Relaxed crystal structures

SrCu4As2 (R-3m), relaxed in r2SCAN+rVV10:
{"group": "R-3m", "cell": {"a": 4.141, "c": 23.456}, "sites": [["Sr", "3a", 0, 0, 0], ["Cu", "6c", 0, 0, 0.1446], ["Cu", "6c", 0, 0, 0.4414], ["As", "6c", 0, 0, 0.2479]]}

NaCu4Sb2 (R-3m), relaxed in r2SCAN+rVV10:
{"group": "R-3m", "cell": {"a": 4.221, "c": 25.139}, "sites": [["Na", "3a", 0, 0, 0], ["Cu", "6c", 0, 0, 0.1431], ["Cu", "6c", 0, 0, 0.4502], ["Sb", "6c", 0, 0, 0.249]]}

NaLiMgGe (F-43m), relaxed in r2SCAN+rVV10:
{"group": "F-43m", "cell": {"a": 6.641}, "sites": [["Ge", "4a", 0, 0, 0], ["Na", "4b", 0.5, 0.5, 0.5], ["Mg", "4c", 0.25, 0.25, 0.25], ["Li", "4d", 0.75, 0.75, 0.75]]}
